Relaxed structures from a DFT study of an adlayer of C6H6 on Mo(110)

They can include metastable forms and reference structures, such as a clean host or a free molecule. Learned potentials proposed many of the starting structures, and made any amorphous part.

A slab (C18H18Mo64), relaxed in rev-vdW-DF2 with the first 32 atoms held:
100
Lattice="10.9074 0 0 -3.6358 10.2836 0 0 0 25" pbc="T T F"
Mo 0 0 6
Mo 2.727 0 6
Mo 5.454 0 6
Mo 8.181 0 6
Mo -0.909 2.571 6
Mo 1.818 2.571 6
Mo 4.545 2.571 6
Mo 7.272 2.571 6
Mo -1.818 5.142 6
Mo 0.909 5.142 6
Mo 3.636 5.142 6
Mo 6.363 5.142 6
Mo -2.727 7.713 6
Mo 0 7.713 6
Mo 2.727 7.713 6
Mo 5.454 7.713 6
Mo 0.909 1.285 8.226
Mo 3.636 1.285 8.226
Mo 6.363 1.285 8.226
Mo 9.089 1.285 8.226
Mo 0 3.856 8.226
Mo 2.727 3.856 8.226
Mo 5.454 3.856 8.226
Mo 8.181 3.856 8.226
Mo -0.909 6.427 8.226
Mo 1.818 6.427 8.226
Mo 4.545 6.427 8.226
Mo 7.272 6.427 8.226
Mo -1.818 8.998 8.226
Mo 0.909 8.998 8.226
Mo 3.636 8.998 8.226
Mo 6.363 8.998 8.226
Mo -0.008 0.02 10.428
Mo -1.818 5.142 10.45
Mo 3.658 5.14 10.428
Mo -0.004 7.707 10.431
Mo 2.723 7.692 10.431
Mo -0.927 10.273 10.431
Mo 5.46 0.008 10.489
Mo 8.204 0.008 10.474
Mo 1.818 2.562 10.495
Mo 4.545 2.595 10.473
Mo 7.273 2.573 10.461
Mo 9.988 2.589 10.463
Mo 0.914 5.136 10.492
Mo 6.384 5.137 10.464
Mo 5.446 7.71 10.495
Mo 8.173 7.715 10.493
Mo 1.811 6.437 12.546
Mo -1.806 8.995 12.547
Mo 9.097 1.235 12.582
Mo 0.971 1.31 12.616
Mo 6.356 1.275 12.625
Mo 5.404 3.843 12.584
Mo 4.548 6.492 12.614
Mo 0.877 8.952 12.595
Mo 3.646 1.16 12.708
Mo -0.015 3.832 12.668
Mo 8.161 3.826 12.722
Mo -0.899 6.441 12.726
Mo 7.253 6.404 12.671
Mo 3.515 8.967 12.708
Mo 2.748 3.947 12.761
Mo 6.441 9.047 12.763
C 7.692 0.006 14.643
C 9.18 0.044 14.643
C 4.723 2.126 14.637
C 4.255 3.54 14.641
C 2.357 1.353 14.704
C 4.129 7.803 14.698
C -1.246 3.806 14.769
C -0.406 4.998 14.794
C 7.643 5.23 14.774
C 8.484 6.42 14.797
C 3.777 1.056 14.885
C 1.911 2.744 14.858
C 8.226 3.914 14.914
C -0.998 6.3 14.942
C 5.59 7.853 14.855
C 3.369 9.037 14.887
C 2.862 3.8 14.98
C 6.261 9.106 14.981
H 1.676 0.578 15.081
H 7.206 0.896 15.059
H 9.635 0.947 15.077
H 5.726 1.97 15.052
H 4.947 4.273 15.081
H 3.631 6.898 15.072
H -0.824 2.881 15.163
H 0.614 4.908 15.162
H 6.631 5.316 15.172
H 8.06 7.352 15.167
H 4.089 0.162 15.428
H 0.955 2.894 15.354
H 6.053 7.004 15.352
H -0.438 7.093 15.438
H 2.421 9.028 15.429
H 7.696 3.158 15.496
H 2.612 4.692 15.556
H 7.187 9.172 15.556

A slab (C18H18Mo64), relaxed in rev-vdW-DF2 with the first 32 atoms held:
100
Lattice="10.9074 0 0 -3.6358 10.2836 0 0 0 25" pbc="T T F"
Mo 0 0 6
Mo 2.727 0 6
Mo 5.454 0 6
Mo 8.181 0 6
Mo -0.909 2.571 6
Mo 1.818 2.571 6
Mo 4.545 2.571 6
Mo 7.272 2.571 6
Mo -1.818 5.142 6
Mo 0.909 5.142 6
Mo 3.636 5.142 6
Mo 6.363 5.142 6
Mo -2.727 7.713 6
Mo 0 7.713 6
Mo 2.727 7.713 6
Mo 5.454 7.713 6
Mo 0.909 1.285 8.226
Mo 3.636 1.285 8.226
Mo 6.363 1.285 8.226
Mo 9.089 1.285 8.226
Mo 0 3.856 8.226
Mo 2.727 3.856 8.226
Mo 5.454 3.856 8.226
Mo 8.181 3.856 8.226
Mo -0.909 6.427 8.226
Mo 1.818 6.427 8.226
Mo 4.545 6.427 8.226
Mo 7.272 6.427 8.226
Mo -1.818 8.998 8.226
Mo 0.909 8.998 8.226
Mo 3.636 8.998 8.226
Mo 6.363 8.998 8.226
Mo 1.808 2.593 10.431
Mo 4.534 2.577 10.434
Mo 0.889 5.141 10.433
Mo 9.081 5.133 10.444
Mo -2.72 7.723 10.444
Mo 5.473 7.715 10.433
Mo 1.827 10.278 10.433
Mo 4.553 10.262 10.431
Mo 2.72 0.004 10.489
Mo -0.904 2.582 10.506
Mo 7.277 2.568 10.489
Mo 3.623 5.146 10.497
Mo 6.375 5.158 10.466
Mo -0.013 7.697 10.465
Mo 2.738 7.71 10.497
Mo 7.265 10.273 10.507
Mo 6.353 1.242 12.547
Mo 3.643 1.33 12.547
Mo -0.018 3.808 12.61
Mo 2.715 3.899 12.588
Mo -0.87 6.45 12.606
Mo 7.231 6.404 12.607
Mo 3.646 8.958 12.587
Mo 6.379 9.048 12.61
Mo 8.972 1.25 12.74
Mo 1.022 1.325 12.74
Mo 5.424 3.768 12.674
Mo 8.135 3.909 12.723
Mo -1.774 8.944 12.722
Mo 0.937 9.088 12.674
Mo 1.759 6.416 12.765
Mo 4.601 6.444 12.764
C 9.716 0.044 14.691
C 0.28 2.538 14.686
C 4.364 4.701 14.723
C 7.219 5.285 14.72
C 6.212 6.378 14.717
C 0.139 6.48 14.719
C -0.866 7.576 14.716
C 1.991 8.154 14.733
C 0.284 0.043 14.755
C 9.711 2.538 14.753
C 6.715 3.909 14.764
C -0.359 8.951 14.76
C 0.985 1.287 14.943
C 9.011 1.294 14.943
C 5.308 3.636 14.894
C 4.776 6.097 14.89
C 1.575 6.76 14.895
C 1.048 9.221 14.894
H 3.321 4.462 14.993
H 3.033 8.391 15.003
H 0.784 3.427 15.089
H 5.574 9.439 15.092
H 7.353 3.139 15.195
H 9.263 3.431 15.199
H -0.2 5.565 15.217
H 6.548 7.295 15.215
H -2.903 9.434 15.202
H -0.995 9.723 15.192
H 4.975 2.677 15.296
H 8.117 5.492 15.314
H -1.767 7.372 15.308
H 1.38 10.18 15.296
H 1.925 1.311 15.496
H 8.067 1.272 15.49
H 2.144 6.124 15.58
H 4.207 6.727 15.581

A slab (C24H24Mo64), relaxed in rev-vdW-DF2 with the first 32 atoms held:
112
Lattice="10.9074 0 0 -3.6358 10.2836 0 0 0 25" pbc="T T F"
Mo 0 0 6
Mo 2.727 0 6
Mo 5.454 0 6
Mo 8.181 0 6
Mo -0.909 2.571 6
Mo 1.818 2.571 6
Mo 4.545 2.571 6
Mo 7.272 2.571 6
Mo -1.818 5.142 6
Mo 0.909 5.142 6
Mo 3.636 5.142 6
Mo 6.363 5.142 6
Mo -2.727 7.713 6
Mo 0 7.713 6
Mo 2.727 7.713 6
Mo 5.454 7.713 6
Mo 0.909 1.285 8.226
Mo 3.636 1.285 8.226
Mo 6.363 1.285 8.226
Mo 9.089 1.285 8.226
Mo 0 3.856 8.226
Mo 2.727 3.856 8.226
Mo 5.454 3.856 8.226
Mo 8.181 3.856 8.226
Mo -0.909 6.427 8.226
Mo 1.818 6.427 8.226
Mo 4.545 6.427 8.226
Mo 7.272 6.427 8.226
Mo -1.818 8.998 8.226
Mo 0.909 8.998 8.226
Mo 3.636 8.998 8.226
Mo 6.363 8.998 8.226
Mo 5.449 0.003 10.44
Mo 7.279 2.576 10.432
Mo 9.082 5.147 10.435
Mo -0.003 7.704 10.432
Mo 5.477 7.696 10.443
Mo -0.002 0.008 10.456
Mo -0.911 2.58 10.462
Mo 1.828 2.563 10.49
Mo 4.549 2.578 10.482
Mo 0.898 5.14 10.462
Mo 3.628 5.141 10.455
Mo 6.356 5.142 10.485
Mo -2.728 7.719 10.484
Mo 2.735 7.702 10.458
Mo -0.914 10.278 10.483
Mo 4.556 10.28 10.459
Mo 9.087 1.28 12.546
Mo 1.822 6.431 12.545
Mo 3.665 8.979 12.522
Mo 5.436 3.824 12.573
Mo -0.03 3.876 12.639
Mo -1.79 9.026 12.574
Mo 0.911 1.27 12.701
Mo 3.634 1.287 12.749
Mo 6.381 1.268 12.679
Mo 8.169 3.847 12.711
Mo 2.744 3.858 12.698
Mo -0.9 6.439 12.712
Mo 4.551 6.403 12.714
Mo 7.249 6.447 12.654
Mo 0.933 8.988 12.676
Mo 6.388 8.998 12.711
C 10.174 0.485 14.465
H 9.241 1.173 14.541
C 2.932 5.676 14.466
H 1.961 6.309 14.539
C 2.556 9.777 14.59
C 7.596 5.329 14.74
C 8.448 6.506 14.739
C 5.186 1.727 14.841
H 0.701 2.155 14.762
H 1.863 3.749 14.76
C -1.315 3.882 14.807
C -0.462 5.062 14.803
H 5.273 9.01 14.833
C 0.112 9.958 14.846
C 6.362 0.917 14.86
C 3.87 1.118 14.898
C 8.163 4.017 14.915
C -1.037 6.378 14.915
H 4.12 7.478 14.856
C 1.275 9.129 14.858
H 3.43 9.169 14.872
C 0.485 1.104 15.038
C 2.774 4.316 15.035
C 6.256 9.445 15.047
H 6.558 5.447 15.054
C 4.071 6.403 15.052
H 8.011 7.455 15.053
H 5.26 2.764 15.185
H -0.898 2.979 15.249
H 0.527 4.95 15.245
H -0.836 9.535 15.195
H 3.059 1.687 15.325
H 7.264 1.262 15.367
H 7.589 3.257 15.445
H -0.493 7.161 15.444
H 1.262 8.164 15.366
C 1.035 0.649 16.238
C 3.395 3.954 16.233
C 4.711 5.955 16.217
C 6.892 9 16.215
H 1.799 1.246 16.739
H 3.104 3.028 16.729
H 5.447 6.603 16.693
H 6.548 8.078 16.682
C 4.367 4.758 16.834
C -3.019 9.743 16.838
H 4.827 4.462 17.777
H -2.587 9.415 17.784

A slab (C24H24Mo64), relaxed in rev-vdW-DF2 with the first 32 atoms held:
112
Lattice="10.9074 0 0 -3.6358 10.2836 0 0 0 25" pbc="T T F"
Mo 0 0 6
Mo 2.727 0 6
Mo 5.454 0 6
Mo 8.181 0 6
Mo -0.909 2.571 6
Mo 1.818 2.571 6
Mo 4.545 2.571 6
Mo 7.272 2.571 6
Mo -1.818 5.142 6
Mo 0.909 5.142 6
Mo 3.636 5.142 6
Mo 6.363 5.142 6
Mo -2.727 7.713 6
Mo 0 7.713 6
Mo 2.727 7.713 6
Mo 5.454 7.713 6
Mo 0.909 1.285 8.226
Mo 3.636 1.285 8.226
Mo 6.363 1.285 8.226
Mo 9.089 1.285 8.226
Mo 0 3.856 8.226
Mo 2.727 3.856 8.226
Mo 5.454 3.856 8.226
Mo 8.181 3.856 8.226
Mo -0.909 6.427 8.226
Mo 1.818 6.427 8.226
Mo 4.545 6.427 8.226
Mo 7.272 6.427 8.226
Mo -1.818 8.998 8.226
Mo 0.909 8.998 8.226
Mo 3.636 8.998 8.226
Mo 6.363 8.998 8.226
Mo 5.447 0.014 10.435
Mo 7.245 2.584 10.427
Mo 3.631 5.137 10.445
Mo 9.074 5.141 10.44
Mo 5.48 7.705 10.45
Mo 8.174 0.008 10.453
Mo 10.899 0.004 10.458
Mo -0.908 2.575 10.451
Mo 1.812 2.553 10.465
Mo 4.543 2.559 10.468
Mo 0.896 5.143 10.47
Mo 6.34 5.145 10.482
Mo -2.71 7.728 10.477
Mo 0.017 7.7 10.453
Mo 2.742 7.703 10.465
Mo -0.921 10.279 10.479
Mo 9.062 1.321 12.528
Mo 3.667 9.017 12.511
Mo -0.06 3.904 12.646
Mo 2.687 3.873 12.603
Mo 5.419 3.898 12.648
Mo 8.136 3.864 12.633
Mo -1.816 9.036 12.588
Mo 0.897 1.269 12.707
Mo 3.6 1.279 12.733
Mo 6.354 1.316 12.698
Mo -0.881 6.446 12.702
Mo 1.856 6.444 12.731
Mo 4.562 6.474 12.726
Mo 7.297 6.496 12.694
Mo 0.919 9.01 12.653
Mo 6.398 9.027 12.695
C 10.148 0.596 14.46
H 9.181 1.242 14.486
C 2.572 9.817 14.478
C 4.79 5.037 14.646
C 3.668 4.125 14.721
C -0.63 5.059 14.73
H 3.471 9.196 14.655
C 9.243 4.047 14.78
C 7.879 4.466 14.85
C 2.332 4.613 14.758
C -2.298 6.863 14.792
H 5.302 9.074 14.834
C 1.291 9.159 14.786
C 0.133 10.002 14.79
C 6.419 0.904 14.896
C 3.933 1.151 14.913
H 0.475 2.386 14.856
C 7.564 5.892 14.87
C -0.938 6.463 14.878
C 5.27 1.706 14.986
H 5.723 4.638 15.027
C 2.099 6.039 14.96
C 4.554 6.436 14.951
C 0.378 1.314 15.071
C 3.23 6.869 15.097
H -2.531 7.883 15.097
C 6.261 9.557 15.063
H 0.299 4.754 15.18
H -0.809 9.592 15.173
H 9.496 3.103 15.26
H 3.801 3.237 15.309
H 1.665 3.918 15.272
H 7.352 1.22 15.362
H 3.107 1.687 15.369
H 5.41 2.684 15.437
H 7.219 3.776 15.381
H 6.699 6.196 15.446
H 5.326 7.07 15.372
H -0.25 7.151 15.359
H 1.267 8.26 15.394
H 1.233 6.338 15.54
H 3.087 7.828 15.579
C 0.985 0.852 16.245
C 6.917 9.14 16.222
H 6.605 8.208 16.702
H 1.701 1.498 16.758
C -2.992 9.913 16.823
H -2.527 9.592 17.756

A slab (C24H24Mo64), relaxed in rev-vdW-DF2 with the first 32 atoms held:
112
Lattice="10.9074 0 0 -3.6358 10.2836 0 0 0 25" pbc="T T F"
Mo 0 0 6
Mo 2.727 0 6
Mo 5.454 0 6
Mo 8.181 0 6
Mo -0.909 2.571 6
Mo 1.818 2.571 6
Mo 4.545 2.571 6
Mo 7.272 2.571 6
Mo -1.818 5.142 6
Mo 0.909 5.142 6
Mo 3.636 5.142 6
Mo 6.363 5.142 6
Mo -2.727 7.713 6
Mo 0 7.713 6
Mo 2.727 7.713 6
Mo 5.454 7.713 6
Mo 0.909 1.285 8.226
Mo 3.636 1.285 8.226
Mo 6.363 1.285 8.226
Mo 9.089 1.285 8.226
Mo 0 3.856 8.226
Mo 2.727 3.856 8.226
Mo 5.454 3.856 8.226
Mo 8.181 3.856 8.226
Mo -0.909 6.427 8.226
Mo 1.818 6.427 8.226
Mo 4.545 6.427 8.226
Mo 7.272 6.427 8.226
Mo -1.818 8.998 8.226
Mo 0.909 8.998 8.226
Mo 3.636 8.998 8.226
Mo 6.363 8.998 8.226
Mo 5.433 0.004 10.448
Mo 7.263 2.575 10.422
Mo 9.068 5.145 10.448
Mo -0.008 7.717 10.422
Mo 2.713 0.003 10.485
Mo 1.848 2.546 10.48
Mo -0.898 2.567 10.451
Mo 4.553 2.579 10.488
Mo 0.899 5.136 10.456
Mo 3.636 5.138 10.464
Mo 6.349 5.145 10.485
Mo -2.718 7.721 10.488
Mo 2.738 7.708 10.451
Mo 5.484 7.688 10.48
Mo -3.635 10.28 10.464
Mo 4.535 10.277 10.456
Mo 9.076 1.305 12.53
Mo 0.023 3.873 12.543
Mo 1.805 6.447 12.53
Mo 3.659 9.015 12.543
Mo 5.453 3.87 12.598
Mo -1.819 9.012 12.598
Mo 0.879 1.276 12.741
Mo 6.372 1.275 12.701
Mo 2.748 3.866 12.689
Mo 8.181 3.853 12.655
Mo -0.9 6.417 12.701
Mo 4.515 6.418 12.741
Mo 0.909 8.995 12.655
Mo 6.384 9.008 12.689
Mo 3.614 1.291 12.751
Mo 7.25 6.433 12.751
C 10.113 0.608 14.489
H 9.077 1.135 14.485
C 2.841 5.749 14.489
H 1.805 6.276 14.485
C -0.943 4.835 14.646
C 2.693 9.976 14.645
C 5.116 1.825 14.819
H 1.883 3.768 14.808
C -2.156 6.967 14.819
H 5.52 8.91 14.81
C 3.854 1.12 14.908
C 6.358 1.123 14.896
C 8.72 4.083 14.853
C 7.497 4.815 14.89
C -0.914 6.265 14.896
C 7.489 6.262 14.908
C 1.448 9.224 14.853
C 0.226 9.956 14.89
H 0.1 2.537 14.978
H -0.018 4.328 14.958
H 3.736 7.678 14.979
H 3.618 9.469 14.957
C 0.219 1.465 15.115
H 5.107 2.876 15.12
C 2.759 4.394 15.066
C 3.854 6.606 15.116
H -2.165 8.018 15.119
C 6.395 9.537 15.066
H 2.995 1.613 15.349
H 6.6 4.324 15.278
H 6.63 6.755 15.349
H -0.671 9.466 15.279
H 7.218 1.594 15.373
H 8.774 3.117 15.358
H -0.055 6.737 15.373
H 1.503 8.258 15.358
C 3.461 4.059 16.222
C 7.097 9.202 16.223
C 0.909 1.062 16.27
C 4.544 6.203 16.271
H 3.284 3.092 16.695
H 6.92 8.235 16.695
H 1.516 1.8 16.8
C 4.367 4.941 16.826
H 5.152 6.94 16.801
C -2.904 10.084 16.826
H 4.871 4.662 17.752
H -2.398 9.805 17.751
